Relaxed structures: Cmcm Hf3AlN(010) on P31c Si3N4(10-10)

3 cells of Hf3AlN(010) on 2 of Si3N4(10-10), with [10-1] along [1-213]; the film is strained by +3.1% and −3.5% in the plane and +0.4% along its normal. The learned potential PET-MAD placed the film on the substrate, for up to three pairs of terminations. DFT then relaxed up to 6 Å on each side of the interface, with the rest of the substrate held and the rest of the film rigid, and the same atoms of each slab alone.

The interface (18 Al, 54 Hf, 114 N and 72 Si atoms), relaxed in r2SCAN+rVV10:
258
Lattice="5.6136 7.7442 0 -5.6136 7.7442 0 0 0 50.4" pbc="T T F"
N 0.843 6.242 6.64
N 0.843 13.987 6.64
N -4.096 9.035 6.823
N 1.518 9.035 6.823
N -2.829 3.973 7.221
N 2.784 3.973 7.221
Si -4.936 7.752 7.331
Si 0.678 7.752 7.331
Si -3.775 5.329 7.522
Si 1.839 5.329 7.522
Si 1.753 2.566 7.832
Si 1.753 10.31 7.832
Si -1.454 3.574 8.49
Si -1.454 11.318 8.49
N 0.137 2.799 8.727
N 0.137 10.543 8.727
N -0.168 7.744 8.873
N 5.445 7.744 8.873
N -2.599 10.151 9.029
N 3.015 10.151 9.029
N 1.544 5.553 9.196
N 1.544 13.297 9.196
N -1.34 5.07 9.395
N -1.34 12.814 9.395
Si -0.017 6.179 9.65
Si -0.017 13.924 9.65
Si -0.034 1.431 9.918
Si -0.034 9.175 9.918
Si -2.817 5.232 10.313
Si 2.796 5.232 10.313
Si -2.828 9.982 10.68
Si 2.785 9.982 10.68
N -4.171 8.925 10.892
N 1.443 8.925 10.892
N -1.266 9.395 11.179
N 4.348 9.395 11.179
N 2.494 3.848 11.283
N 0.181 6.541 11.338
N 2.494 11.592 11.283
N 0.181 14.285 11.338
N -2.62 6.516 11.432
N 2.994 6.516 11.432
Si -4.027 7.454 11.794
Si 1.587 7.454 11.794
Si -1.166 6.429 12.379
Si 4.447 6.429 12.379
Si -1.166 1.629 12.923
Si -1.166 9.373 12.923
Si -2.808 4.094 12.951
Si 2.806 4.094 12.951
N -1.277 4.9 13.196
N -1.277 12.644 13.196
N 0.218 2.452 13.522
N -3.97 7.744 13.501
N -1.163 7.744 13.501
N 1.644 7.744 13.501
N 4.45 7.744 13.501
N -2.589 10.196 13.48
N 0.218 10.196 13.522
N 3.024 10.196 13.48
N 1.53 4.9 13.806
N 1.53 12.644 13.806
Si -0.001 4.094 14.05
Si -3.973 9.373 14.079
Si 1.64 9.373 14.079
Si -0.001 11.838 14.05
Si -3.973 6.429 14.622
Si 1.64 6.429 14.622
Si -1.166 7.431 15.2
Si 4.447 7.431 15.2
N -2.589 6.536 15.635
N 0.218 6.5 15.614
N 3.024 6.536 15.635
N 0.218 14.244 15.614
N -0.316 3.872 15.736
N -0.316 11.616 15.736
N -4.083 9.431 15.812
N 1.53 9.431 15.812
N -1.277 8.902 16.117
N 4.337 8.902 16.117
Si -0.001 2.301 16.387
Si -0.001 10.045 16.387
Si -0.001 5.221 16.771
Si -0.001 12.966 16.771
Si -2.808 9.093 16.937
Si 2.806 9.093 16.937
Si -2.808 6.173 17.321
Si 2.806 6.173 17.321
N 1.53 5.03 17.591
N 1.53 12.774 17.591
N -1.277 5.559 17.897
N -1.277 13.303 17.897
N -3.123 7.744 17.972
N 2.491 7.744 17.972
N 0.218 2.664 18.074
N -2.589 10.372 18.095
N 0.218 10.409 18.074
N 3.025 10.372 18.095
Si 1.64 3.558 18.508
Si 1.64 11.303 18.508
Si -1.166 2.557 19.086
Si -1.166 10.301 19.086
Si -1.166 5.501 19.629
Si -1.166 13.245 19.629
Si -2.808 7.966 19.658
Si 2.806 7.966 19.658
N -1.277 8.772 19.902
N 4.337 8.772 19.902
N -1.163 3.872 20.207
N 1.644 3.872 20.207
N -2.589 6.324 20.186
N 0.218 6.324 20.228
N 3.025 6.324 20.186
N -1.163 11.616 20.207
N 1.644 11.616 20.207
N 0.218 14.068 20.228
N -4.083 8.772 20.513
N 1.53 8.772 20.513
Si -0.001 0.222 20.757
Si -3.973 5.501 20.786
Si 1.64 5.501 20.786
Si -0.001 7.966 20.757
Si 1.631 2.558 21.312
Si 1.639 10.303 21.323
Si -1.171 3.547 21.908
Si -1.172 11.316 21.919
N 0.21 2.611 22.307
N -2.595 10.405 22.296
N 0.224 10.38 22.306
N -0.305 7.746 22.438
N 3.01 10.41 22.366
N 1.57 5.593 22.507
N 5.292 7.728 22.465
N 1.492 13.258 22.519
N -1.274 5.013 22.822
N -1.29 12.758 22.906
Si 0.028 6.166 23.05
Si -0.005 13.908 23.163
Si -0.003 1.344 23.479
Si 0.02 9.101 23.456
Si -2.83 5.205 23.624
Si 2.793 5.282 23.718
Si -2.849 10.055 23.96
Si 2.772 10.044 24.054
N -4.108 8.916 24.32
N 1.514 8.893 24.354
N -1.289 9.525 24.489
N -1.27 1.761 24.626
N 2.311 3.868 24.604
N -2.59 6.577 24.616
N 0.291 6.457 24.724
N 2.452 11.606 24.733
N 3.06 6.537 24.937
N 0.229 14.275 24.864
Si -3.932 7.444 25.333
Si 1.61 7.431 25.408
Si -1.164 6.435 25.568
Si 4.504 6.564 25.953
Si -1.275 9.388 26.192
Si -0.918 1.85 26.318
Si 1.848 3.751 26.254
Si -2.914 4.119 26.439
N -1.473 5.102 26.577
N -1.169 7.735 26.655
N -2.761 10.149 26.703
N 4.752 7.987 27.062
N -1.26 13.114 27.188
N 3.401 10.379 27.272
Hf -0.341 4.022 28.035
Hf -4.148 9.122 27.993
Hf 2.372 5.881 28.116
Hf -2.31 6.569 28.112
Hf 0.352 8.368 28.08
Hf -1.364 11.109 28.156
Hf -0.116 13.923 28.848
Hf 3.719 8.805 28.934
Hf 1.929 11.33 28.989
N -0.014 2.3 29.449
N -3.836 7.468 29.43
N -1.859 4.911 29.493
N 1.888 7.508 29.47
N 0.026 10.07 29.502
N -1.919 12.65 29.652
Hf 1.892 3.598 30.134
Hf -0.009 6.213 30.116
Hf -1.894 8.799 30.141
Hf -1.229 3.408 30.979
Hf -3.174 5.978 30.969
Hf 3.131 6.453 31.004
Hf -5.017 8.545 30.96
Hf 1.248 9.002 30.973
Hf -0.584 11.599 31.012
Al 0.933 4.907 32.407
Al -0.955 7.487 32.407
Al 3.736 8.804 32.431
Al -2.826 10.071 32.424
Al 1.888 11.356 32.421
Al -0.004 13.96 32.447
Hf 0.254 2.501 33.729
Hf -1.618 5.082 33.729
Hf 1.598 7.318 33.728
Hf -3.489 7.664 33.729
Hf -0.274 9.9 33.728
Hf -2.145 12.481 33.728
Hf 4.669 7.493 34.782
Hf 2.798 10.075 34.782
Hf 0.927 12.656 34.782
N -0.945 3.619 35.203
N -2.816 6.201 35.203
N 2.797 6.205 35.202
N -4.688 8.782 35.203
N 0.925 8.787 35.202
N -0.946 11.368 35.202
Hf 0.927 4.911 35.622
Hf -0.945 7.492 35.622
Hf -2.816 10.073 35.622
Hf -0.278 2.15 36.678
Hf -2.149 4.732 36.678
Hf -4.02 7.313 36.678
Hf 2.123 7.672 36.675
Hf 0.252 10.254 36.675
Hf -1.619 12.835 36.675
Al 1.859 3.618 38.025
Al -0.012 6.199 38.025
Al -1.883 8.781 38.025
Al 4.665 7.493 38.071
Al 2.794 10.075 38.071
Al 0.922 12.656 38.071
Hf -0.689 3.796 39.42
Hf 2.543 6.024 39.417
Hf -2.56 6.377 39.42
Hf 0.672 8.605 39.417
Hf -4.431 8.959 39.42
Hf -1.2 11.186 39.417
Hf 3.732 8.783 40.46
Hf 1.861 11.364 40.46
Hf -0.01 13.946 40.46
N -0.021 2.329 40.906
N -1.892 4.91 40.906
N -3.763 7.491 40.906
N 1.876 7.493 40.902
N 0.005 10.074 40.902
N -1.866 12.656 40.902
Hf 1.865 3.621 41.273
Hf -0.006 6.202 41.273
Hf -1.877 8.784 41.273
Hf -1.241 3.431 42.376
Hf -3.112 6.013 42.376
Hf 3.097 6.391 42.372
Hf -4.984 8.594 42.376
Hf 1.226 8.972 42.372
Hf -0.645 11.554 42.372
Al 0.931 4.912 43.602
Al -0.94 7.493 43.602
Al -2.812 10.075 43.602
Al 3.733 8.781 43.774
Al 1.861 11.362 43.774
Al -0.01 13.944 43.774

The strained slab of Cmcm Hf3AlN(010) alone (18 Al, 54 Hf and 18 N atoms), relaxed in r2SCAN+rVV10:
90
Lattice="5.6136 7.7442 0 -5.6136 7.7442 0 0 0 28.8" pbc="T T F"
Hf -0.55 3.938 6.616
Hf 2.308 5.894 6.618
Hf -2.421 6.519 6.616
Hf 0.436 8.475 6.618
Hf -4.292 9.101 6.616
Hf -1.435 11.056 6.618
Hf 3.691 8.791 7.435
Hf 1.819 11.373 7.436
Hf -0.052 13.954 7.436
N -0.03 2.361 7.964
N -1.901 4.942 7.964
N -3.772 7.524 7.964
N 1.793 7.475 7.961
N -0.078 10.056 7.961
N -1.949 12.638 7.961
Hf 1.816 3.627 8.555
Hf -0.055 6.208 8.555
Hf -1.926 8.789 8.555
Hf 0.563 0.829 9.439
Hf -1.308 3.411 9.439
Hf -3.179 5.992 9.439
Hf 3.074 6.426 9.436
Hf 1.202 9.008 9.436
Hf -0.669 11.589 9.436
Al 0.883 4.919 10.863
Al -0.988 7.5 10.863
Al 3.689 8.791 10.868
Al -2.86 10.082 10.863
Al 1.818 11.372 10.868
Al -0.053 13.953 10.868
Hf 0.211 2.51 12.187
Hf 3.426 4.746 12.186
Hf -1.661 5.091 12.187
Hf 1.555 7.327 12.186
Hf -3.532 7.673 12.187
Hf -0.316 9.909 12.186
Hf 4.626 7.502 13.239
Hf 2.755 10.083 13.239
Hf 0.884 12.665 13.239
N -0.988 3.628 13.66
N -2.859 6.209 13.66
N 2.754 6.214 13.659
N -4.73 8.791 13.66
N 0.883 8.795 13.659
N -0.989 11.377 13.659
Hf 0.884 4.92 14.079
Hf -0.988 7.501 14.079
Hf -2.859 10.082 14.079
Hf -0.321 2.159 15.136
Hf -2.192 4.741 15.136
Hf -4.063 7.322 15.136
Hf 2.081 7.681 15.133
Hf 0.209 10.262 15.133
Hf -1.662 12.844 15.133
Al 1.816 3.627 16.483
Al -0.055 6.208 16.483
Al 4.622 7.502 16.528
Al -1.926 8.79 16.483
Al 2.751 10.083 16.528
Al 0.88 12.665 16.528
Hf -0.732 3.805 17.877
Hf 2.5 6.032 17.875
Hf -2.603 6.386 17.877
Hf 0.629 8.614 17.875
Hf -4.474 8.968 17.877
Hf -1.243 11.195 17.875
Hf 3.689 8.792 18.917
Hf 1.818 11.373 18.917
Hf -0.053 13.955 18.917
N -0.063 2.337 19.363
N -1.935 4.919 19.363
N -3.806 7.5 19.363
N 1.833 7.502 19.359
N -0.038 10.083 19.359
N -1.909 12.665 19.359
Hf 1.822 3.63 19.73
Hf -0.049 6.211 19.73
Hf -1.92 8.792 19.73
Hf 0.587 0.859 20.834
Hf -1.284 3.44 20.834
Hf -3.155 6.021 20.834
Hf 3.054 6.399 20.829
Hf 1.183 8.981 20.829
Hf -0.688 11.562 20.829
Al 0.888 4.92 22.059
Al -0.983 7.502 22.059
Al -2.854 10.083 22.059
Al 3.69 8.79 22.232
Al 1.818 11.371 22.232
Al -0.053 13.952 22.232

The interface (18 Al, 54 Hf, 114 N and 72 Si atoms), relaxed in r2SCAN+rVV10:
258
Lattice="5.6136 7.7442 0 -5.6136 7.7442 0 0 0 50.4" pbc="T T F"
Si -0.043 0.753 7.206
Si -0.043 8.497 7.206
N -4.016 8.797 7.348
N 1.598 8.797 7.348
N 2.188 3.832 7.483
N 2.188 11.576 7.483
N 0.08 6.882 7.698
N -1.338 9.376 7.678
N 4.275 9.376 7.678
N 0.08 14.626 7.698
Si -2.974 10.081 7.83
Si 2.639 10.081 7.83
N -2.663 6.314 8.055
N 2.951 6.314 8.055
Si -3.933 7.311 8.309
Si 1.681 7.311 8.309
Si -2.955 4.718 8.798
Si 2.658 4.718 8.798
Si -1.159 6.425 8.817
Si 4.455 6.425 8.817
N -1.267 4.861 9.494
Si -1.208 9.325 9.496
Si 4.406 9.325 9.496
N -1.267 12.605 9.494
N -2.721 10.049 9.647
N 2.893 10.049 9.647
N 0.167 2.43 9.985
N -4.028 7.73 9.978
N -1.152 7.704 9.992
N 1.585 7.73 9.978
N 4.462 7.704 9.992
N 0.167 10.174 9.985
N 1.467 4.974 10.111
N 1.467 12.718 10.111
Si -0.031 4.106 10.423
Si -0.031 11.85 10.423
Si -4.014 9.356 10.509
Si 1.6 9.355 10.509
Si -3.997 6.413 11.062
Si 1.617 6.413 11.062
Si -1.172 7.4 11.664
Si 4.442 7.4 11.664
N -2.595 6.502 12.06
N 0.223 6.506 12.083
N 3.018 6.502 12.06
N 0.223 14.25 12.083
N -0.316 3.872 12.155
N -4.083 9.431 12.231
N 1.53 9.431 12.231
N -0.316 11.616 12.155
N -1.277 8.902 12.536
N 4.337 8.902 12.536
Si -0.001 2.301 12.806
Si -0.001 10.045 12.806
Si -0.001 5.221 13.19
Si -0.001 12.966 13.19
Si -2.808 9.093 13.356
Si 2.806 9.093 13.356
Si -2.808 6.173 13.74
Si 2.806 6.173 13.74
N 1.53 5.03 14.01
N 1.53 12.774 14.01
N -1.277 5.559 14.315
N -1.277 13.303 14.315
N -3.123 7.744 14.391
N 2.491 7.744 14.391
N 0.218 2.664 14.492
N -2.589 10.372 14.513
N 0.218 10.409 14.492
N 3.025 10.372 14.513
Si 1.64 3.558 14.927
Si 1.64 11.303 14.927
Si -1.166 2.557 15.505
Si -1.166 10.301 15.505
Si -1.166 5.501 16.048
Si -1.166 13.245 16.048
Si -2.808 7.966 16.077
Si 2.806 7.966 16.077
N -1.277 8.772 16.321
N 4.337 8.772 16.321
N -1.163 3.872 16.626
N 1.644 3.872 16.626
N -2.589 6.324 16.605
N 0.218 6.324 16.647
N 3.025 6.324 16.605
N -1.163 11.616 16.626
N 1.644 11.616 16.626
N 0.218 14.068 16.647
N -4.083 8.772 16.931
N 1.53 8.772 16.931
Si -0.001 0.222 17.176
Si -3.973 5.501 17.204
Si 1.64 5.501 17.204
Si -0.001 7.966 17.176
Si 1.64 2.557 17.748
Si 1.64 10.301 17.748
Si -1.166 3.558 18.326
Si -1.166 11.303 18.326
N 0.218 2.628 18.739
N 0.218 10.372 18.739
N -2.589 10.409 18.76
N 3.024 10.409 18.76
N 1.53 5.559 18.937
N -0.316 7.744 18.862
N 5.298 7.744 18.862
N 1.53 13.303 18.937
N -1.277 5.03 19.242
N -1.277 12.774 19.242
Si -0.001 6.173 19.513
Si -0.001 13.917 19.513
Si -0.001 1.349 19.897
Si -0.001 9.093 19.897
Si -2.808 5.221 20.062
Si 2.806 5.221 20.062
Si -2.808 10.045 20.446
Si 2.806 10.045 20.446
N -4.083 8.902 20.717
N 1.53 8.902 20.717
N 4.333 9.444 21.002
N -1.269 9.464 21.019
N 2.513 3.881 21.134
N 2.475 11.62 21.099
N -2.596 6.53 21.184
N 0.255 6.524 21.181
N 3.035 6.486 21.227
N 0.25 14.246 21.199
Si -3.97 7.444 21.674
Si 1.657 7.432 21.663
Si -1.161 6.439 22.122
Si 4.471 6.388 22.18
Si -1.155 1.655 22.726
Si -1.145 9.42 22.748
Si -2.808 4.095 22.779
Si 2.809 4.105 22.839
N -1.281 4.937 22.94
N -1.254 12.659 23.138
N 4.511 7.742 23.21
N -1.113 7.758 23.207
N 0.223 2.513 23.281
N 3.019 10.188 23.309
N 1.668 7.71 23.382
N -3.944 7.768 23.405
N -2.573 10.21 23.36
N 0.247 10.207 23.381
N 1.58 12.667 23.693
N 1.533 4.885 23.773
Si -0.067 4.134 23.865
Si 1.647 9.348 23.968
Si -4.004 9.437 23.964
Si 0.074 11.829 23.979
Si -3.909 6.428 24.555
Si 1.689 6.414 24.596
Si -1.03 7.405 24.845
Si 4.61 7.356 24.848
N -0.792 4.006 25.422
N -2.448 6.573 25.486
N 3.151 6.669 25.527
N 0.293 6.627 25.614
N 0.329 14.333 25.593
N 1.352 1.974 25.665
N 4.493 8.814 25.732
N 1.684 9.278 25.719
N -0.027 11.608 25.693
N -1.289 8.819 25.782
Si -0.284 2.558 26.138
Si 2.953 8.329 26.42
Si -0.962 10.38 26.489
Si -2.463 7.841 26.836
Hf -1.27 5.313 27.055
Hf -0.936 12.968 27.177
Hf 1.72 10.874 27.286
Hf -5.11 8.087 27.363
Hf 0.273 8.148 27.384
Hf -3.386 10.539 27.472
N -2.423 4.212 28.718
Hf 1.416 5.495 28.696
Hf -0.597 2.874 28.807
N -2.407 11.996 28.825
N -0.485 14.469 28.768
N -0.377 6.671 28.94
Hf 3.231 8.076 28.942
N 1.327 9.39 28.893
N -4.301 9.34 28.989
Hf -0.604 10.62 29.282
Hf 1.408 13.236 29.28
Hf -2.348 8.036 29.38
Hf 3.966 5.617 30.343
Hf 0.233 0.434 30.424
Hf 2.035 3.068 30.445
Hf -1.19 5.301 30.383
Hf 0.624 7.953 30.427
Hf 2.462 10.539 30.363
Al -3.31 6.74 31.73
Al -1.449 9.369 31.749
Al 0.41 11.938 31.712
Al -0.541 2.877 31.793
Al 1.38 5.502 31.789
Al 3.224 8.068 31.802
Hf -2.648 4.362 33.141
Hf -0.777 6.943 33.141
Hf -3.992 9.179 33.14
Hf 1.095 9.524 33.141
Hf -2.121 11.76 33.14
Hf -0.249 14.342 33.14
Hf 0.421 4.191 34.193
Hf 2.293 6.772 34.193
Hf 4.164 9.354 34.193
N -1.449 5.48 34.614
N -5.191 8.066 34.614
N 0.422 8.061 34.614
N -3.32 10.647 34.614
N 2.293 10.642 34.614
N -1.449 13.229 34.614
Hf -3.321 6.771 35.033
Hf -1.45 9.353 35.033
Hf 0.422 11.934 35.033
Hf 1.096 1.788 36.087
Hf -2.117 4.011 36.09
Hf 2.967 4.37 36.087
Hf -0.245 6.592 36.09
Hf 4.838 6.951 36.087
Hf 1.626 9.174 36.09
Al -2.382 8.06 37.437
Al -0.511 10.641 37.437
Al 1.36 13.223 37.437
Al 0.426 4.191 37.482
Al 2.297 6.772 37.482
Al 4.168 9.354 37.482
Hf -1.706 5.656 38.831
Hf -4.937 7.884 38.829
Hf 0.166 8.238 38.831
Hf -3.066 10.465 38.829
Hf 2.037 10.819 38.831
Hf -1.195 13.047 38.829
Hf -0.513 2.899 39.871
Hf 1.358 5.481 39.871
Hf 3.229 8.062 39.871
N -2.374 4.189 40.318
N -0.502 6.771 40.318
N -4.271 9.353 40.314
N 1.369 9.352 40.318
N -2.399 11.935 40.314
N -0.528 14.516 40.314
Hf -2.388 8.063 40.685
Hf -0.517 10.644 40.685
Hf 1.354 13.226 40.685
Hf 0.122 0.507 41.783
Hf 1.993 3.088 41.783
Hf -1.153 5.292 41.788
Hf 3.865 5.67 41.783
Hf 0.718 7.873 41.788
Hf 2.589 10.454 41.788
Al -3.325 6.772 43.014
Al -1.454 9.354 43.014
Al 0.417 11.935 43.014
Al -0.513 2.897 43.186
Al 1.358 5.479 43.186
Al 3.229 8.06 43.186

The interface (18 Al, 54 Hf, 114 N and 72 Si atoms), relaxed in r2SCAN+rVV10:
258
Lattice="5.6136 7.7442 0 -5.6136 7.7442 0 0 0 50.4" pbc="T T F"
N 0.843 6.242 6.858
N 0.843 13.987 6.858
N -4.096 9.035 7.041
N 1.518 9.035 7.041
N -2.829 3.973 7.439
N 2.784 3.973 7.439
Si -4.936 7.752 7.549
Si 0.678 7.752 7.549
Si -3.775 5.329 7.741
Si 1.839 5.329 7.741
Si 1.753 2.566 8.05
Si 1.753 10.31 8.05
Si -1.454 3.574 8.708
Si -1.454 11.318 8.708
N 0.137 2.799 8.945
N 0.137 10.543 8.945
N -0.168 7.744 9.091
N 5.445 7.744 9.091
N -2.599 10.151 9.248
N 3.015 10.151 9.248
N 1.544 5.553 9.414
N 1.544 13.297 9.414
N -1.34 5.07 9.613
N -1.34 12.814 9.613
Si -0.017 6.179 9.868
Si -0.017 13.924 9.868
Si -0.034 1.431 10.136
Si -0.034 9.175 10.136
Si -2.817 5.232 10.531
Si 2.796 5.232 10.531
Si -2.828 9.982 10.898
Si 2.785 9.982 10.898
N -4.171 8.925 11.11
N 1.443 8.925 11.11
N -1.266 9.395 11.397
N 4.348 9.395 11.397
N 2.494 3.848 11.501
N 2.494 11.592 11.501
N 0.181 6.541 11.556
N 0.181 14.285 11.556
N -2.62 6.516 11.65
N 2.994 6.516 11.65
Si -4.027 7.454 12.012
Si 1.587 7.454 12.012
Si -1.166 6.429 12.598
Si 4.447 6.429 12.598
Si -1.166 1.629 13.141
Si -1.166 9.373 13.141
Si -2.808 4.094 13.169
Si 2.806 4.094 13.169
N -1.277 4.9 13.414
N -1.277 12.644 13.414
N 0.218 2.452 13.74
N -3.97 7.744 13.719
N -1.163 7.744 13.719
N 1.644 7.744 13.719
N 4.45 7.744 13.719
N -2.589 10.196 13.698
N 0.218 10.196 13.74
N 3.024 10.196 13.698
N 1.53 4.9 14.024
N 1.53 12.644 14.024
Si -0.001 4.094 14.268
Si -3.973 9.373 14.297
Si 1.64 9.373 14.297
Si -0.001 11.838 14.268
Si -3.973 6.429 14.84
Si 1.64 6.429 14.84
Si -1.166 7.431 15.418
Si 4.447 7.431 15.418
N 0.218 6.5 15.832
N 0.218 14.244 15.832
N -2.589 6.536 15.853
N 3.024 6.536 15.853
N -0.316 3.872 15.954
N -4.083 9.431 16.03
N 1.53 9.431 16.03
N -0.316 11.616 15.954
N -1.277 8.902 16.335
N 4.337 8.902 16.335
Si -0.001 2.301 16.605
Si -0.001 10.045 16.605
Si -0.001 5.221 16.989
Si -0.001 12.966 16.989
Si -2.808 9.093 17.155
Si 2.806 9.093 17.155
Si -2.808 6.173 17.539
Si 2.806 6.173 17.539
N 1.53 5.03 17.809
N 1.53 12.774 17.809
N -1.277 5.559 18.115
N -1.277 13.303 18.115
N -3.123 7.744 18.19
N 2.491 7.744 18.19
N 0.218 2.664 18.292
N -2.589 10.372 18.313
N 0.218 10.409 18.292
N 3.025 10.372 18.313
Si 1.64 3.558 18.726
Si 1.64 11.303 18.726
Si -1.166 2.557 19.304
Si -1.166 10.301 19.304
Si -1.166 5.501 19.847
Si -1.166 13.245 19.847
Si -2.808 7.966 19.876
Si 2.806 7.966 19.876
N -1.277 8.772 20.12
N 4.337 8.772 20.12
N -1.163 3.872 20.426
N 1.644 3.872 20.426
N -2.589 6.324 20.405
N 0.218 6.324 20.447
N 3.025 6.324 20.405
N -1.163 11.616 20.426
N 1.644 11.616 20.426
N 0.218 14.068 20.447
N -4.083 8.772 20.731
N 1.53 8.772 20.731
Si -0.001 0.222 20.975
Si -3.973 5.501 21.004
Si 1.64 5.501 21.004
Si -0.001 7.966 20.975
Si 1.645 10.301 21.538
Si 1.64 2.561 21.551
Si -1.167 3.561 22.119
Si -1.166 11.315 22.131
N 0.209 2.633 22.521
N 0.217 10.369 22.509
N -2.601 10.446 22.581
N 3.03 10.403 22.554
N -0.307 7.725 22.665
N 5.284 7.754 22.664
N 1.506 13.293 22.716
N 1.517 5.527 22.756
N -1.282 5.017 23.045
N -1.285 12.765 23.077
Si -0.005 6.159 23.35
Si -0.008 13.925 23.309
Si -0.01 1.373 23.687
Si 0.012 9.094 23.657
Si -2.824 5.242 23.83
Si 2.78 5.183 23.909
Si 2.795 10.054 24.237
Si -2.805 10.076 24.27
N 1.535 8.89 24.481
N -4.095 8.953 24.477
N -1.262 1.747 24.846
N -2.57 6.619 24.826
N -1.238 9.472 24.786
N 2.419 11.629 24.863
N 2.453 3.853 25.008
N 3.032 6.514 24.98
N 0.26 14.301 24.991
N 0.188 6.497 25.073
Si -3.943 7.494 25.401
Si 1.643 7.442 25.493
Si 4.475 6.342 25.945
Si -1.296 6.492 25.988
Si -0.869 9.398 26.484
Si 4.45 9.345 26.591
Si 2.458 11.801 26.582
Si 2.864 4.007 26.743
N -1.201 12.549 26.669
N -1.922 5.206 26.964
N 4.363 7.64 27.108
N 2.993 10.19 27.142
N -1.21 7.772 27.154
N -2.315 10.075 27.225
Al -3.106 8.185 27.647
Al 1.288 9.531 27.739
Al 2.599 7.201 27.867
Al 0.072 12.05 27.901
Al 0.647 2.695 28.119
Al -0.776 4.871 28.319
Hf 5.508 7.822 29.034
Hf -3.502 5.445 29.273
Hf -0.392 7.544 29.264
Hf 3.571 10.364 29.3
Hf 1.607 5.044 29.378
Hf -2.245 10.286 29.375
Hf 2.64 7.81 30.541
Hf 0.74 10.411 30.45
Hf -0.981 12.947 30.457
N -4.747 6.56 30.719
N -1.073 9.06 30.75
N 0.803 6.493 30.833
N 4.545 9.066 30.777
N 2.645 11.667 30.816
N 2.71 3.941 30.875
Hf 0.764 2.602 31.149
Hf -1.068 5.204 31.191
Hf -2.936 7.818 31.17
Hf 5.255 7.628 32.218
Hf 1.998 5.391 32.302
Hf 0.112 7.975 32.267
Hf 3.354 10.222 32.286
Hf -1.743 10.537 32.298
Hf 1.485 12.805 32.261
Al -0.131 3.926 33.605
Al -2.002 6.507 33.605
Al 2.675 7.801 33.65
Al -3.873 9.088 33.605
Al 0.804 10.382 33.65
Al -1.068 12.964 33.65
Hf -0.801 1.518 34.997
Hf 2.414 3.754 34.996
Hf -2.672 4.099 34.997
Hf 0.543 6.335 34.996
Hf -4.543 6.681 34.997
Hf -1.328 8.917 34.996
Hf 3.614 6.51 36.049
Hf 1.743 9.091 36.049
Hf -0.128 11.673 36.049
N 1.742 5.222 36.47
N -0.129 7.803 36.47
N 5.485 7.799 36.47
N -2 10.385 36.47
N 3.614 10.38 36.47
N 1.743 12.962 36.47
Hf -0.128 3.928 36.889
Hf -1.999 6.509 36.889
Hf -3.87 9.09 36.889
Hf 2.94 4.108 37.943
Hf 1.069 6.689 37.943
Hf 4.282 8.912 37.946
Hf -0.802 9.27 37.943
Hf 2.41 11.493 37.946
Hf 0.539 14.074 37.946
Al 0.803 2.636 39.269
Al -1.068 5.217 39.269
Al 3.609 6.509 39.25
Al -2.94 7.799 39.269
Al 1.737 9.091 39.25
Al -0.134 11.672 39.25
Hf 0.178 0.261 40.708
Hf -1.693 2.842 40.708
Hf 1.435 5.011 40.707
Hf -3.565 5.424 40.708
Hf -0.436 7.592 40.707
Hf -2.307 10.174 40.707
Hf 2.676 7.801 41.571
Hf 0.805 10.382 41.571
Hf -1.066 12.963 41.571
N 2.732 3.973 42.161
N 0.86 6.554 42.161
N 4.498 9.046 42.161
N -1.011 9.136 42.161
N 2.626 11.627 42.161
N 0.755 14.209 42.161
Hf 0.808 2.636 42.694
Hf -1.063 5.218 42.694
Hf -2.935 7.799 42.694
Hf 2.196 5.543 43.557
Hf 5.029 7.478 43.56
Hf 0.325 8.125 43.557
Hf 3.158 10.059 43.56
Hf -1.547 10.706 43.557
Hf 1.287 12.641 43.56

The strained slab of Cmcm Hf3AlN(010) alone (18 Al, 54 Hf and 18 N atoms), relaxed in r2SCAN+rVV10:
90
Lattice="5.6136 7.7442 0 -5.6136 7.7442 0 0 0 28.8" pbc="T T F"
Al 0.75 10.397 6.398
Al 2.194 8.324 6.695
Al -0.696 12.468 6.695
Al 0.75 2.65 6.823
Al -1.047 5.154 6.803
Al -3.071 7.897 6.803
Hf -1.916 2.736 7.994
Hf 1.6 5.187 7.984
Hf -3.735 5.361 7.982
Hf -0.382 7.688 7.982
Hf 5.509 7.861 7.984
Hf -2.2 10.313 7.995
Hf 2.617 7.807 9.32
Hf 0.748 10.397 9.255
Hf -1.121 12.986 9.32
N 2.624 3.943 9.512
N 0.738 6.524 9.513
N -1.112 9.117 9.507
N 4.487 9.106 9.512
N 2.609 11.676 9.507
N 0.758 14.268 9.513
Hf 0.749 2.652 9.886
Hf -1.118 5.222 9.886
Hf -2.999 7.827 9.886
Hf 1.921 5.39 11.008
Hf 5.19 7.659 11.008
Hf 0.049 7.973 11
Hf 3.317 10.238 11.009
Hf -1.82 10.556 11.008
Hf 1.448 12.82 11
Al -0.187 3.942 12.334
Al -2.058 6.523 12.334
Al -3.93 9.104 12.334
Al 2.619 7.817 12.379
Al 0.748 10.398 12.379
Al -1.124 12.98 12.379
Hf -0.857 1.534 13.726
Hf 2.358 3.77 13.725
Hf -2.728 4.116 13.726
Hf 0.487 6.351 13.725
Hf -4.599 6.697 13.726
Hf -1.384 8.933 13.725
Hf 3.558 6.526 14.778
Hf 1.687 9.107 14.778
Hf -0.184 11.689 14.778
N 1.686 5.238 15.198
N -0.185 7.82 15.198
N 5.429 7.815 15.199
N -2.056 10.401 15.198
N 3.558 10.396 15.199
N 1.687 12.978 15.199
Hf -0.184 3.944 15.618
Hf -2.055 6.525 15.618
Hf -3.926 9.107 15.618
Hf 2.884 4.124 16.671
Hf 1.013 6.705 16.671
Hf 4.225 8.928 16.675
Hf -0.858 9.287 16.671
Hf 2.354 11.509 16.675
Hf 0.483 14.09 16.675
Al 0.747 2.652 17.998
Al -1.125 5.233 17.998
Al 3.552 6.525 17.979
Al -2.996 7.815 17.998
Al 1.681 9.107 17.979
Al -0.19 11.688 17.979
Hf 0.122 0.277 19.436
Hf -1.749 2.858 19.436
Hf 1.379 5.027 19.436
Hf -3.621 5.44 19.436
Hf -0.492 7.608 19.436
Hf -2.363 10.19 19.436
Hf 2.62 7.817 20.3
Hf 0.749 10.398 20.3
Hf -1.122 12.98 20.3
N 2.675 3.989 20.89
N 0.804 6.57 20.89
N 4.442 9.062 20.89
N -1.067 9.152 20.89
N 2.57 11.643 20.89
N 0.699 14.225 20.89
Hf 0.752 2.652 21.422
Hf -1.12 5.234 21.422
Hf -2.991 7.815 21.422
Hf 2.14 5.559 22.286
Hf 4.973 7.494 22.288
Hf 0.268 8.141 22.286
Hf 3.102 10.075 22.288
Hf -1.603 10.722 22.286
Hf 1.231 12.657 22.288
